Relaxed structures: I4/mmm In(110) on P21/c HfO2(11-1)

4 cells of In(110) on 1 of HfO2(11-1), with [1-1-1] along [101]; the film is strained by +0.9% and −2.2% in the plane and +1.7% along its normal. The learned potential PET-MAD placed the film on the substrate, for up to three pairs of terminations. DFT then relaxed up to 6 Å on each side of the interface, with the rest of the substrate held and the rest of the film rigid, and the same atoms of each slab alone.

The interface (Hf24In20O48), relaxed in r2SCAN+rVV10:
92
Lattice="6.7011 0 0 3.2166 6.506 0 0 0 43.2" pbc="T T F"
O 4.355 2.137 6.68
O 1.394 1.304 7.126
O 6.086 4.485 7.225
O 5.948 0.157 7.63
Hf 6.097 2.254 7.575
O 3.078 4.288 7.788
Hf 4.458 5.872 7.849
Hf 2.988 2.244 8.111
Hf 7.857 5.16 8.136
O 3.2 0.106 8.634
O 7.709 3.191 8.838
O 4.912 2.402 9.17
O 4.22 6.134 9.811
O 8.156 5.437 10.193
O 2.738 2.02 10.411
Hf 6.169 6.36 10.735
O 5.993 4.32 10.889
Hf 7.93 3.392 10.974
Hf 4.686 2.76 11.163
O 6.627 1.845 11.277
Hf 9.644 6.339 11.44
O 3.189 4.167 11.739
O 4.452 0.744 11.948
O 4.879 6.458 12.318
O 7.72 3.814 12.987
O 4.93 3.023 13.358
O 9.41 6.116 13.567
Hf 2.956 3.932 13.876
O 2.761 1.908 14.017
Hf 4.698 1.02 14.136
Hf 1.467 0.35 14.308
O 6.621 5.967 14.427
Hf 6.426 3.943 14.568
O 6.673 1.759 14.877
O 4.452 4.853 15.086
O 8.363 4.062 15.457
O 4.503 1.417 16.126
O 1.714 0.626 16.496
O 6.194 3.72 16.705
Hf 6.441 1.535 17.015
O 9.462 6.017 17.155
Hf 4.698 5.129 17.274
Hf 8.168 4.459 17.446
O 3.404 3.57 17.566
Hf 3.209 1.546 17.706
O 6.673 5.868 18.016
O 1.235 2.456 18.224
O 5.147 1.665 18.595
O 4.503 5.526 19.264
O 8.404 4.745 19.642
O 2.975 1.317 19.846
Hf 6.431 5.648 20.154
O 6.231 3.632 20.299
Hf 1.471 2.728 20.418
Hf 4.941 2.076 20.593
O 6.874 1.167 20.684
Hf 3.211 5.646 20.848
O 3.434 3.46 21.159
O 4.712 0.05 21.396
O 5.152 5.847 21.761
O 7.954 3.1 22.407
O 5.17 2.299 22.736
O 2.958 5.375 22.944
Hf 3.208 3.223 23.356
Hf 5.009 0.303 23.481
O 3.093 1.193 23.689
Hf 4.922 6.131 23.752
O 6.918 5.294 23.908
Hf 6.711 3.225 23.998
O 6.851 1.033 24.24
O 4.744 4.16 24.385
O 1.864 3.329 24.89
In 2.182 3.198 27.039
In 8.772 6.441 27.013
In 5.457 6.458 27.106
In 5.47 3.141 27.151
In 3.892 1.533 29.404
In 7.236 1.548 29.372
In 3.826 4.829 29.365
In 7.169 4.827 29.357
In 2.192 0.257 31.82
In 5.542 0.257 31.82
In 2.125 3.51 31.82
In 5.475 3.51 31.82
In 3.833 1.875 34.166
In 7.184 1.875 34.166
In 3.767 5.128 34.166
In 7.117 5.128 34.166
In 2.192 0.253 36.532
In 5.542 0.253 36.532
In 2.125 3.506 36.532
In 5.475 3.506 36.532

The strained slab of I4/mmm In(110) alone (In20), relaxed in r2SCAN+rVV10:
20
Lattice="6.7011 0 0 3.2166 6.506 0 0 0 23.04" pbc="T T F"
In 2.219 0.134 6.771
In 5.57 0.134 6.771
In 2.152 3.387 6.771
In 5.503 3.387 6.771
In 3.862 1.761 9.123
In 7.212 1.761 9.123
In 3.795 5.013 9.123
In 7.145 5.013 9.123
In 2.22 0.135 11.521
In 5.571 0.135 11.521
In 2.153 3.388 11.521
In 5.504 3.388 11.521
In 3.862 1.753 13.867
In 7.213 1.753 13.867
In 3.795 5.006 13.867
In 7.146 5.006 13.867
In 2.22 0.131 16.232
In 5.571 0.131 16.232
In 2.154 3.384 16.232
In 5.504 3.384 16.232
